Relaxed structures from a DFT study of the etch step *TiCl + HCl(g) → *TiCl-Cl + H (on 1 O) (HCl splitting its H-Cl bond; once the site has reacted with 1 HCl) on bare anatase TiO2(101)

They can include metastable forms and reference structures, such as a clean host or a free molecule. Learned potentials proposed many of the starting structures, and made any amorphous part.

A slab (Cl2H2O96Ti48), relaxed in r2SCAN+rVV10 with the first 36 atoms held:
148
Lattice="11.3252 0 0 0 10.2475 0 0 0 27.5" pbc="T T F"
O 3.773 1.525 6
O 7.548 1.525 6
O 11.323 1.525 6
O 1.885 6.649 6
O 5.661 6.649 6
O 9.436 6.649 6
O 1.886 3.627 6.66
O 5.661 3.627 6.66
O 9.436 3.627 6.66
O 3.773 8.751 6.66
O 7.548 8.751 6.66
O 11.323 8.751 6.66
Ti 3.774 3.12 6.878
Ti 7.549 3.12 6.878
Ti 11.324 3.12 6.878
Ti 1.886 8.243 6.878
Ti 5.661 8.243 6.878
Ti 9.436 8.243 6.878
Ti 3.773 0.345 7.408
Ti 7.548 0.345 7.408
Ti 11.323 0.345 7.408
O 3.773 5.083 7.402
O 7.548 5.083 7.402
O 11.323 5.083 7.402
Ti 1.885 5.469 7.408
Ti 5.66 5.469 7.408
Ti 9.435 5.469 7.408
O 1.886 10.207 7.402
O 5.661 10.207 7.402
O 9.436 10.207 7.402
O 3.773 2.171 8.378
O 7.549 2.171 8.378
O 11.324 2.171 8.378
O 1.886 7.295 8.378
O 5.661 7.295 8.378
O 9.436 7.295 8.378
O 3.774 10.169 9.45
O 7.549 10.167 9.45
O 11.323 10.168 9.45
O 1.886 5.034 9.464
O 5.661 5.035 9.457
O 9.437 5.038 9.455
Ti 3.772 1.682 10.307
Ti 7.549 1.673 10.319
Ti 11.323 1.673 10.319
Ti 1.882 6.772 10.317
Ti 5.665 6.785 10.318
Ti 9.438 6.792 10.322
O 1.887 2.073 10.374
O 5.659 2.072 10.371
O 9.436 2.073 10.372
O 0 7.189 10.372
O 3.773 7.189 10.37
O 7.548 7.191 10.371
O 1.886 8.689 10.93
O 5.661 8.688 10.934
O 9.437 8.689 10.937
O 3.773 3.563 10.957
O 7.548 3.565 10.955
O 11.324 3.564 10.958
Ti 1.884 3.943 11.038
Ti 5.662 3.948 11.013
Ti 9.436 3.954 11.001
Ti 0.003 9.072 10.988
Ti 3.77 9.059 10.977
Ti 7.547 9.073 10.988
O 0.004 0.614 11.842
O 3.769 0.618 11.841
O 7.544 0.614 11.841
O 5.662 5.732 11.847
O 9.435 5.736 11.845
O 1.886 5.734 11.853
O 3.77 8.664 12.943
O 1.89 3.525 13.002
O 5.655 3.526 12.985
O 9.439 3.537 12.971
O 0.006 8.662 12.95
O 7.55 8.664 12.952
Ti 3.769 0.242 13.75
Ti 7.547 0.208 13.802
Ti 11.321 0.207 13.802
Ti 1.876 5.286 13.817
Ti 5.674 5.307 13.812
Ti 9.438 5.323 13.819
O 1.888 0.595 13.88
O 5.656 0.597 13.865
O 9.435 0.596 13.855
O 0 5.705 13.861
O 3.772 5.702 13.86
O 7.55 5.703 13.863
O 7.549 2.081 14.442
O 1.888 7.201 14.438
O 5.664 7.202 14.413
O 9.436 7.204 14.425
Ti 3.77 7.569 14.439
O 3.773 2.07 14.496
O 11.321 2.076 14.461
Ti 9.434 2.483 14.502
Ti 0.004 7.603 14.475
Ti 7.547 7.608 14.478
Ti 1.877 2.459 14.614
Ti 5.665 2.474 14.55
O 3.775 9.363 15.313
O 7.545 9.365 15.336
O 11.312 9.362 15.331
O 9.435 4.247 15.361
O 1.877 4.255 15.379
O 5.66 4.252 15.363
O 9.421 2.012 16.445
O 3.815 7.142 16.424
O 7.543 7.127 16.428
O 11.314 7.127 16.421
O 1.84 2.023 16.525
O 5.726 2.019 16.489
Ti 3.753 9.104 17.193
O 1.879 9.379 17.324
Ti 1.854 3.808 17.406
Ti 5.679 3.831 17.399
Ti 9.432 3.843 17.409
O 7.542 4.242 17.413
O 11.316 4.232 17.417
O 3.765 4.271 17.37
Ti 7.537 8.969 17.378
Ti 11.318 8.977 17.363
O 5.656 9.358 17.361
O 9.431 9.359 17.359
Ti 9.429 1.062 17.947
Ti 3.769 6.132 17.868
Ti 0 6.203 17.932
Ti 7.546 6.202 17.941
O 3.779 0.618 17.958
Ti 5.68 1.065 18.056
O 1.888 5.709 18.147
O 7.558 0.55 18.174
O 11.298 0.561 18.156
Ti 1.857 1.047 18.182
O 5.641 5.714 18.158
O 9.433 5.695 18.153
O 5.636 2.721 18.832
O 9.427 2.672 18.814
O 0.016 7.81 18.785
O 3.673 7.847 18.821
O 7.545 7.804 18.798
O 1.89 2.729 18.871
H 3.075 8.184 19.511
Cl 2.143 0.001 20.385
H 4.024 0.126 20.514
Cl 5.395 0.104 20.529

A slab (Cl2H2O96Ti48), relaxed in r2SCAN+rVV10 with the first 36 atoms held:
148
Lattice="11.3252 0 0 0 10.2475 0 0 0 27.5" pbc="T T F"
O 3.773 1.525 6
O 7.548 1.525 6
O 11.323 1.525 6
O 1.885 6.649 6
O 5.661 6.649 6
O 9.436 6.649 6
O 1.886 3.627 6.66
O 5.661 3.627 6.66
O 9.436 3.627 6.66
O 3.773 8.751 6.66
O 7.548 8.751 6.66
O 11.323 8.751 6.66
Ti 3.774 3.12 6.878
Ti 7.549 3.12 6.878
Ti 11.324 3.12 6.878
Ti 1.886 8.243 6.878
Ti 5.661 8.243 6.878
Ti 9.436 8.243 6.878
Ti 3.773 0.345 7.408
Ti 7.548 0.345 7.408
Ti 11.323 0.345 7.408
O 3.773 5.083 7.402
O 7.548 5.083 7.402
O 11.323 5.083 7.402
Ti 1.885 5.469 7.408
Ti 5.66 5.469 7.408
Ti 9.435 5.469 7.408
O 1.886 10.207 7.402
O 5.661 10.207 7.402
O 9.436 10.207 7.402
O 3.773 2.171 8.378
O 7.549 2.171 8.378
O 11.324 2.171 8.378
O 1.886 7.295 8.378
O 5.661 7.295 8.378
O 9.436 7.295 8.378
O 3.775 10.168 9.449
O 7.548 10.167 9.449
O 11.323 10.169 9.449
O 1.885 5.033 9.465
O 5.661 5.037 9.453
O 9.438 5.035 9.459
Ti 3.772 1.682 10.308
Ti 7.55 1.673 10.319
Ti 11.323 1.674 10.318
Ti 1.883 6.77 10.316
Ti 5.665 6.793 10.321
Ti 9.437 6.783 10.32
O 1.887 2.073 10.374
O 5.659 2.073 10.37
O 9.436 2.073 10.373
O -0.001 7.187 10.373
O 3.773 7.19 10.369
O 7.549 7.191 10.37
O 1.886 8.689 10.928
O 5.661 8.688 10.937
O 9.437 8.688 10.933
O 3.773 3.563 10.956
O 7.548 3.565 10.956
O 11.324 3.564 10.96
Ti 1.884 3.942 11.042
Ti 9.436 3.948 11.017
Ti 5.662 3.953 10.998
Ti 0.001 9.068 10.985
Ti 3.766 9.061 10.977
Ti 7.552 9.073 10.987
O 0.001 0.617 11.843
O 3.766 0.615 11.84
O 7.55 0.613 11.84
O 5.661 5.736 11.845
O 9.432 5.732 11.848
O 1.89 5.734 11.854
O 0.005 8.663 12.94
O 3.769 8.662 12.949
O 1.884 3.525 13.004
O 5.658 3.536 12.969
O 9.442 3.527 12.989
O 7.551 8.663 12.952
Ti 3.768 0.237 13.754
Ti 7.549 0.207 13.802
Ti 11.32 0.213 13.793
Ti 1.878 5.282 13.817
Ti 5.674 5.322 13.816
Ti 9.436 5.305 13.819
O 1.887 0.594 13.883
O 5.657 0.598 13.851
O 9.436 0.595 13.867
O -0.001 5.7 13.854
O 3.773 5.705 13.866
O 7.55 5.701 13.864
O 7.547 2.081 14.44
O 1.89 7.202 14.436
O 5.664 7.202 14.418
O 9.435 7.203 14.417
Ti 3.766 7.576 14.448
O 3.775 2.076 14.465
O 11.321 2.069 14.494
Ti 5.663 2.484 14.499
Ti 0.001 7.593 14.456
Ti 7.555 7.609 14.479
Ti 1.88 2.455 14.625
Ti 9.432 2.472 14.553
O 3.785 9.369 15.326
O 7.536 9.364 15.336
O 11.314 9.353 15.314
O 5.661 4.247 15.359
O 9.435 4.25 15.37
O 1.874 4.258 15.381
O 5.698 2.016 16.445
O 3.813 7.144 16.441
O 7.545 7.125 16.429
O 11.309 7.124 16.399
O 1.905 2.028 16.525
O 9.38 2.013 16.491
Ti 3.736 9.085 17.216
Ti 11.305 8.993 17.312
O 1.891 9.375 17.31
O 9.424 9.367 17.347
Ti 1.849 3.804 17.403
Ti 5.678 3.839 17.405
Ti 9.434 3.832 17.412
O 7.534 4.238 17.42
O 11.318 4.231 17.414
O 3.766 4.271 17.376
Ti 7.545 8.966 17.381
O 5.654 9.349 17.371
Ti 5.68 1.061 17.944
Ti 3.76 6.125 17.881
Ti 7.553 6.2 17.942
Ti 11.319 6.216 17.921
O 11.314 0.603 18.012
Ti 9.429 1.059 18.049
O 3.792 0.568 18.083
O 1.886 5.712 18.148
O 9.432 5.704 18.145
O 7.532 0.546 18.185
Ti 1.864 1.042 18.206
O 5.639 5.702 18.171
O 5.637 2.671 18.811
O 9.434 2.708 18.84
O 0.014 7.829 18.752
O 7.543 7.801 18.801
O 1.882 2.729 18.874
O 3.664 7.841 18.851
H 3.038 8.161 19.522
Cl 1.792 10.232 20.369
H 11.077 10.227 20.511
Cl 9.739 0.03 20.553

A slab (Cl2H2O96Ti48), relaxed in r2SCAN+rVV10 with the first 36 atoms held:
148
Lattice="11.3252 0 0 0 10.2475 0 0 0 27.5" pbc="T T F"
O 3.773 1.525 6
O 7.548 1.525 6
O 11.323 1.525 6
O 1.885 6.649 6
O 5.661 6.649 6
O 9.436 6.649 6
O 1.886 3.627 6.66
O 5.661 3.627 6.66
O 9.436 3.627 6.66
O 3.773 8.751 6.66
O 7.548 8.751 6.66
O 11.323 8.751 6.66
Ti 3.774 3.12 6.878
Ti 7.549 3.12 6.878
Ti 11.324 3.12 6.878
Ti 1.886 8.243 6.878
Ti 5.661 8.243 6.878
Ti 9.436 8.243 6.878
Ti 3.773 0.345 7.408
Ti 7.548 0.345 7.408
Ti 11.323 0.345 7.408
O 3.773 5.083 7.402
O 7.548 5.083 7.402
O 11.323 5.083 7.402
Ti 1.885 5.469 7.408
Ti 5.66 5.469 7.408
Ti 9.435 5.469 7.408
O 1.886 10.207 7.402
O 5.661 10.207 7.402
O 9.436 10.207 7.402
O 3.773 2.171 8.378
O 7.549 2.171 8.378
O 11.324 2.171 8.378
O 1.886 7.295 8.378
O 5.661 7.295 8.378
O 9.436 7.295 8.378
O 3.774 10.17 9.449
O 7.549 10.168 9.447
O 11.323 10.169 9.449
O 1.886 5.033 9.469
O 5.66 5.034 9.458
O 9.437 5.036 9.454
Ti 0 1.674 10.318
Ti 3.771 1.683 10.307
Ti 7.549 1.678 10.315
Ti 1.883 6.759 10.315
Ti 5.662 6.785 10.321
Ti 9.44 6.792 10.322
O 1.888 2.073 10.378
O 5.66 2.073 10.372
O 9.435 2.073 10.372
O 0 7.188 10.372
O 3.772 7.187 10.37
O 7.548 7.189 10.368
O 1.886 8.69 10.927
O 5.66 8.687 10.929
O 9.437 8.688 10.933
O 3.775 3.563 10.961
O 7.548 3.564 10.957
O 11.324 3.564 10.961
Ti 5.66 3.951 11.013
Ti 9.438 3.954 11.001
Ti 0.007 9.07 10.985
Ti 3.765 9.058 10.975
Ti 7.547 9.067 10.978
Ti 1.885 3.938 11.063
O 0.005 0.615 11.841
O 3.769 0.617 11.841
O 7.543 0.613 11.839
O 5.659 5.732 11.85
O 9.435 5.736 11.844
O 1.887 5.736 11.858
O 0.006 8.664 12.945
O 3.773 8.662 12.942
O 7.545 8.66 12.941
O 1.89 3.528 13.011
O 5.656 3.528 12.99
O 9.44 3.538 12.973
Ti 3.766 0.242 13.748
Ti 0 0.21 13.796
Ti 7.546 0.218 13.78
Ti 1.876 5.267 13.821
Ti 5.667 5.307 13.823
Ti 9.442 5.322 13.821
O 1.888 0.593 13.89
O 5.657 0.596 13.868
O 9.434 0.6 13.852
O 0 5.7 13.862
O 3.771 5.699 13.867
O 7.547 5.702 13.857
O 7.547 2.079 14.445
O 1.888 7.204 14.432
O 5.662 7.199 14.422
O 9.436 7.203 14.415
Ti 3.762 7.571 14.439
O 3.775 2.07 14.492
O 11.322 2.076 14.466
Ti 5.662 2.479 14.545
Ti 9.438 2.483 14.502
Ti 0.01 7.602 14.468
Ti 7.548 7.597 14.456
Ti 1.878 2.442 14.676
O 3.77 9.362 15.311
O 7.553 9.357 15.319
O 11.31 9.36 15.324
O 1.874 4.259 15.396
O 5.659 4.25 15.375
O 9.428 4.255 15.365
O 9.427 2.028 16.441
O 3.799 7.14 16.43
O 7.559 7.121 16.424
O 11.317 7.125 16.414
O 1.861 2.028 16.542
O 5.707 2.023 16.493
Ti 3.74 9.106 17.195
Ti 7.541 8.992 17.3
Ti 11.321 8.983 17.349
O 1.881 9.389 17.318
O 5.659 9.37 17.314
O 9.431 9.35 17.348
Ti 1.847 3.783 17.416
Ti 5.67 3.827 17.425
Ti 9.425 3.854 17.413
O 11.307 4.232 17.434
O 3.763 4.263 17.399
O 7.529 4.257 17.429
Ti 9.437 1.069 17.934
Ti 3.751 6.134 17.875
Ti -0.001 6.21 17.931
Ti 7.534 6.217 17.945
O 3.79 0.594 18.02
Ti 5.679 1.053 18.029
O 7.567 0.55 18.108
O 11.292 0.567 18.131
O 1.883 5.712 18.152
O 5.633 5.712 18.171
O 9.419 5.713 18.159
Ti 1.861 1.007 18.314
O 9.411 2.672 18.81
O 0.01 7.817 18.776
O 7.463 7.847 18.798
O 3.695 7.856 18.821
O 1.876 2.725 18.898
O 5.643 2.685 18.851
H 3.177 8.234 19.554
H 6.506 8.911 19.893
Cl 2.014 10.225 20.368
Cl 5.806 9.879 20.466

A slab (Cl2H2O96Ti48), relaxed in r2SCAN+rVV10 with the first 36 atoms held:
148
Lattice="11.3252 0 0 0 10.2475 0 0 0 27.5" pbc="T T F"
O 3.773 1.525 6
O 7.548 1.525 6
O 11.323 1.525 6
O 1.885 6.649 6
O 5.661 6.649 6
O 9.436 6.649 6
O 1.886 3.627 6.66
O 5.661 3.627 6.66
O 9.436 3.627 6.66
O 3.773 8.751 6.66
O 7.548 8.751 6.66
O 11.323 8.751 6.66
Ti 3.774 3.12 6.878
Ti 7.549 3.12 6.878
Ti 11.324 3.12 6.878
Ti 1.886 8.243 6.878
Ti 5.661 8.243 6.878
Ti 9.436 8.243 6.878
Ti 3.773 0.345 7.408
Ti 7.548 0.345 7.408
Ti 11.323 0.345 7.408
O 3.773 5.083 7.402
O 7.548 5.083 7.402
O 11.323 5.083 7.402
Ti 1.885 5.469 7.408
Ti 5.66 5.469 7.408
Ti 9.435 5.469 7.408
O 1.886 10.207 7.402
O 5.661 10.207 7.402
O 9.436 10.207 7.402
O 3.773 2.171 8.378
O 7.549 2.171 8.378
O 11.324 2.171 8.378
O 1.886 7.295 8.378
O 5.661 7.295 8.378
O 9.436 7.295 8.378
O 3.773 10.17 9.449
O 7.549 10.169 9.449
O 11.323 10.169 9.447
O 1.887 5.034 9.458
O 5.661 5.033 9.469
O 9.435 5.036 9.454
Ti 3.776 1.683 10.307
Ti 7.547 1.674 10.318
Ti 11.323 1.679 10.315
Ti 1.885 6.785 10.321
Ti 5.665 6.759 10.315
Ti 9.433 6.793 10.322
O 1.887 2.074 10.372
O 5.66 2.073 10.377
O 9.437 2.074 10.372
O -0.001 7.19 10.368
O 3.775 7.187 10.37
O 7.546 7.188 10.372
O 1.887 8.687 10.929
O 5.66 8.691 10.927
O 9.435 8.688 10.933
O -0.001 3.565 10.956
O 3.773 3.563 10.961
O 7.549 3.564 10.96
Ti 1.887 3.951 11.013
Ti 9.434 3.955 11.001
Ti -0.001 9.068 10.978
Ti 3.781 9.058 10.975
Ti 7.539 9.07 10.985
Ti 5.662 3.938 11.063
O 0.004 0.614 11.838
O 3.778 0.618 11.841
O 7.542 0.615 11.842
O 1.888 5.733 11.849
O 9.437 5.737 11.844
O 5.661 5.736 11.859
O 0.002 8.661 12.942
O 3.774 8.663 12.942
O 7.54 8.664 12.945
O 1.892 3.528 12.989
O 5.657 3.528 13.01
O 9.432 3.538 12.973
Ti 3.779 0.242 13.748
Ti 0 0.219 13.78
Ti 7.546 0.212 13.796
Ti 1.881 5.307 13.822
Ti 5.672 5.269 13.821
Ti 9.431 5.323 13.82
O 1.89 0.596 13.868
O 5.659 0.594 13.889
O 9.438 0.601 13.853
O -0.001 5.703 13.856
O 3.775 5.699 13.867
O 7.547 5.701 13.862
O 0.001 2.079 14.444
O 1.885 7.2 14.422
O 5.659 7.205 14.432
O 9.436 7.205 14.414
Ti 3.784 7.572 14.439
O 3.772 2.071 14.492
O 7.551 2.077 14.467
Ti 1.885 2.479 14.546
Ti 9.434 2.484 14.502
Ti 7.536 7.603 14.468
Ti 11.324 7.597 14.456
Ti 5.668 2.443 14.674
O 3.777 9.363 15.311
O 7.562 9.361 15.324
O 11.319 9.358 15.319
O 1.888 4.251 15.375
O 5.673 4.26 15.395
O 9.445 4.255 15.364
O 9.446 2.03 16.441
O 3.748 7.142 16.431
O 7.555 7.125 16.414
O 11.313 7.122 16.424
O 1.841 2.024 16.493
O 5.686 2.03 16.542
Ti 3.81 9.106 17.195
Ti 0.008 8.994 17.3
Ti 7.554 8.984 17.349
O 1.888 9.371 17.314
O 5.666 9.389 17.317
O 9.441 9.351 17.348
Ti 1.877 3.828 17.425
Ti 5.699 3.786 17.416
Ti 9.446 3.854 17.413
O 7.565 4.233 17.434
O 0.018 4.258 17.43
O 3.784 4.264 17.398
Ti 9.435 1.07 17.934
Ti 3.795 6.135 17.876
Ti 0.013 6.217 17.945
Ti 7.548 6.21 17.931
O 3.758 0.594 18.022
Ti 1.869 1.053 18.029
O 7.581 0.568 18.129
O 11.306 0.551 18.108
O 1.913 5.713 18.171
O 5.664 5.713 18.152
O 9.454 5.714 18.159
Ti 5.685 1.01 18.313
O 9.46 2.672 18.811
O 0.084 7.848 18.797
O 7.537 7.818 18.776
O 3.853 7.857 18.822
O 1.904 2.686 18.85
O 5.67 2.727 18.898
H 4.37 8.235 19.556
H 1.041 8.911 19.896
Cl 5.537 10.229 20.368
Cl 1.74 9.879 20.468
